Relaxed structures: P63/mmc BaAgSb(0001) on P63/mmc MoSe2(0001)

4 cells of BaAgSb(0001) on 9 of MoSe2(0001), with [2-1-10] along [11-20]; the film is strained by +2.5% and +2.5% in the plane and −1.9% along its normal. The learned potential PET-MAD placed the film on the substrate, for up to three pairs of terminations. DFT then relaxed up to 6 Å on each side of the interface, with the rest of the substrate held and the rest of the film rigid, and the same atoms of each slab alone.

The interface (20 Ag, 20 Ba, 36 Mo, 20 Sb and 72 Se atoms), relaxed in r2SCAN+rVV10:
168
Lattice="9.9299 0 0 -4.9649 8.5995 0 0 0 61.44" pbc="T T F"
Se 1.66 0.955 6.844
Se 4.97 0.955 6.844
Se 8.28 0.955 6.844
Se 0.005 3.822 6.844
Se 3.315 3.822 6.844
Se 6.625 3.822 6.844
Se -1.65 6.688 6.844
Se 1.66 6.688 6.844
Se 4.97 6.688 6.844
Mo 0.003 1.91 8.499
Mo 3.313 1.91 8.499
Mo 6.623 1.91 8.499
Mo -1.652 4.777 8.499
Mo 1.658 4.777 8.499
Mo 4.968 4.777 8.499
Mo -3.307 7.643 8.499
Mo 0.003 7.643 8.499
Mo 3.313 7.643 8.499
Se 1.657 0.954 10.148
Se 4.967 0.954 10.148
Se 8.277 0.954 10.148
Se 0.002 3.82 10.148
Se 3.312 3.82 10.148
Se 6.622 3.82 10.148
Se -1.653 6.687 10.148
Se 1.657 6.687 10.148
Se 4.967 6.687 10.148
Se 0 1.911 13.432
Se 3.31 1.911 13.432
Se 6.62 1.911 13.432
Se -1.655 4.777 13.432
Se 1.655 4.777 13.432
Se 4.965 4.777 13.432
Se -3.31 7.644 13.432
Se 0 7.644 13.432
Se 3.31 7.644 13.432
Mo 1.655 0.956 15.092
Mo 4.965 0.956 15.092
Mo 8.275 0.956 15.092
Mo 0 3.822 15.092
Mo 3.31 3.822 15.092
Mo 6.62 3.822 15.092
Mo -1.655 6.689 15.092
Mo 1.655 6.689 15.092
Mo 4.965 6.689 15.092
Se 0 1.911 16.751
Se 3.31 1.911 16.751
Se 6.62 1.911 16.751
Se -1.655 4.777 16.751
Se 1.655 4.777 16.751
Se 4.965 4.777 16.751
Se -3.31 7.644 16.751
Se 0 7.644 16.751
Se 3.31 7.644 16.751
Se 1.655 0.956 19.995
Se 4.965 0.956 19.995
Se 8.275 0.956 19.995
Se 0 3.822 19.995
Se 3.31 3.822 19.995
Se 6.62 3.822 19.995
Se -1.655 6.689 19.995
Se 1.655 6.689 19.995
Se 4.965 6.689 19.995
Mo 0 1.911 21.655
Mo 3.31 1.911 21.655
Mo 6.62 1.911 21.655
Mo -1.655 4.777 21.655
Mo 1.655 4.777 21.655
Mo 4.965 4.777 21.655
Mo -3.31 7.644 21.655
Mo 0 7.644 21.655
Mo 3.31 7.644 21.655
Se 1.655 0.956 23.314
Se 4.965 0.956 23.314
Se 8.275 0.956 23.314
Se 0 3.822 23.314
Se 3.31 3.822 23.314
Se 6.62 3.822 23.314
Se -1.655 6.689 23.314
Se 1.655 6.689 23.314
Se 4.965 6.689 23.314
Se -0.006 1.889 26.55
Se 1.642 4.758 26.535
Se 4.977 4.759 26.537
Se -3.3 7.618 26.545
Se -0.009 7.618 26.544
Se 3.309 1.896 26.551
Se 6.623 1.889 26.551
Se -1.656 4.759 26.555
Se 3.31 7.614 26.55
Mo 1.645 0.924 28.203
Mo 4.973 0.923 28.204
Mo 8.273 0.931 28.208
Mo -0.002 3.805 28.212
Mo 3.309 3.838 28.193
Mo 6.621 3.806 28.213
Mo -1.655 6.664 28.221
Mo 1.636 6.653 28.201
Mo 4.984 6.654 28.203
Se 3.308 1.929 29.814
Se 3.309 7.579 29.83
Se 0.007 1.893 29.867
Se 6.612 1.892 29.869
Se -1.655 4.752 29.882
Se 1.652 4.757 29.87
Se 4.967 4.758 29.871
Se -3.315 7.618 29.877
Se 0.007 7.616 29.876
Ba 8.292 0.613 32.642
Ba 3.332 0.381 32.683
Ag 3.354 3.462 34.503
Sb 0.858 1.974 34.598
Sb 5.789 1.974 34.596
Ag -1.61 3.452 34.602
Sb 3.324 6.303 34.612
Sb -1.641 6.263 34.724
Ag -4.112 7.645 34.697
Ag 0.864 7.649 34.697
Ba 0.874 4.816 36.811
Ba 5.797 4.814 36.81
Ba 3.328 0.547 36.92
Ba 8.293 0.54 36.911
Ag 0.858 1.961 39.149
Ag 5.823 1.961 39.149
Sb -1.624 3.394 39.149
Sb 3.341 3.394 39.149
Ag -1.624 6.261 39.149
Ag 3.341 6.261 39.149
Sb -4.107 7.694 39.149
Sb 0.858 7.694 39.149
Ba 3.341 0.528 41.407
Ba 8.306 0.528 41.407
Ba 0.858 4.828 41.407
Ba 5.823 4.828 41.407
Sb 0.858 1.961 43.664
Sb 5.823 1.961 43.664
Ag -1.624 3.394 43.664
Ag 3.341 3.394 43.664
Sb -1.624 6.261 43.664
Sb 3.341 6.261 43.664
Ag -4.107 7.694 43.664
Ag 0.858 7.694 43.664
Ba 3.341 0.528 45.922
Ba 8.306 0.528 45.922
Ba 0.858 4.828 45.922
Ba 5.823 4.828 45.922
Ag 0.858 1.961 48.18
Ag 5.823 1.961 48.18
Sb -1.624 3.394 48.18
Sb 3.341 3.394 48.18
Ag -1.624 6.261 48.18
Ag 3.341 6.261 48.18
Sb -4.107 7.694 48.18
Sb 0.858 7.694 48.18
Ba 0.856 4.849 50.406
Ba 5.821 4.849 50.406
Ba 3.34 0.499 50.489
Ba 8.305 0.499 50.489
Ag -1.623 3.33 52.54
Ag 3.342 3.33 52.54
Sb 0.86 1.974 52.622
Sb 5.825 1.974 52.622
Sb -1.626 6.254 52.832
Sb 3.339 6.254 52.832
Ag -4.111 7.777 52.781
Ag 0.854 7.777 52.781
Ba 0.855 4.702 54.559
Ba 5.82 4.702 54.559

The strained slab of P63/mmc BaAgSb(0001) alone (20 Ag, 20 Ba and 20 Sb atoms), relaxed in r2SCAN+rVV10:
60
Lattice="9.9299 0 0 -4.9649 8.5995 0 0 0 35.84" pbc="T T F"
Ba 3.333 0.414 7.051
Ba 8.298 0.413 7.051
Sb 0.844 1.967 8.746
Sb 5.81 1.967 8.747
Ag -1.633 3.46 8.801
Ag 3.332 3.459 8.801
Sb -1.639 6.269 8.972
Sb 3.326 6.269 8.973
Ag -4.117 7.647 9.028
Ag 0.848 7.647 9.028
Ba 0.847 4.801 11.087
Ba 5.813 4.801 11.088
Ba 3.331 0.543 11.198
Ba 8.296 0.543 11.198
Ag 0.852 1.96 13.403
Ag 5.817 1.96 13.403
Sb -1.631 3.393 13.403
Sb 3.334 3.393 13.403
Ag -1.631 6.259 13.403
Ag 3.334 6.259 13.403
Sb -4.113 7.693 13.403
Sb 0.851 7.693 13.403
Ba 3.334 0.526 15.661
Ba 8.299 0.526 15.661
Ba 0.851 4.826 15.661
Ba 5.816 4.826 15.661
Sb 0.852 1.96 17.919
Sb 5.817 1.96 17.919
Ag -1.631 3.393 17.919
Ag 3.334 3.393 17.919
Sb -1.631 6.259 17.919
Sb 3.334 6.259 17.919
Ag -4.113 7.693 17.919
Ag 0.851 7.693 17.919
Ba 3.334 0.526 20.177
Ba 8.299 0.526 20.177
Ba 0.851 4.826 20.177
Ba 5.816 4.826 20.177
Ag 0.852 1.96 22.434
Ag 5.817 1.96 22.434
Sb -1.631 3.393 22.434
Sb 3.334 3.393 22.434
Ag -1.631 6.259 22.434
Ag 3.334 6.259 22.434
Sb -4.113 7.693 22.434
Sb 0.851 7.693 22.434
Ba 3.334 0.497 24.744
Ba 8.299 0.497 24.744
Ba 0.849 4.848 24.661
Ba 5.814 4.848 24.661
Ag -1.629 3.328 26.795
Ag 3.335 3.328 26.795
Sb 0.854 1.973 26.877
Sb 5.819 1.973 26.877
Ag -4.117 7.776 27.036
Ag 0.848 7.776 27.036
Sb -1.633 6.253 27.087
Sb 3.332 6.253 27.087
Ba 0.848 4.701 28.813
Ba 5.813 4.701 28.813
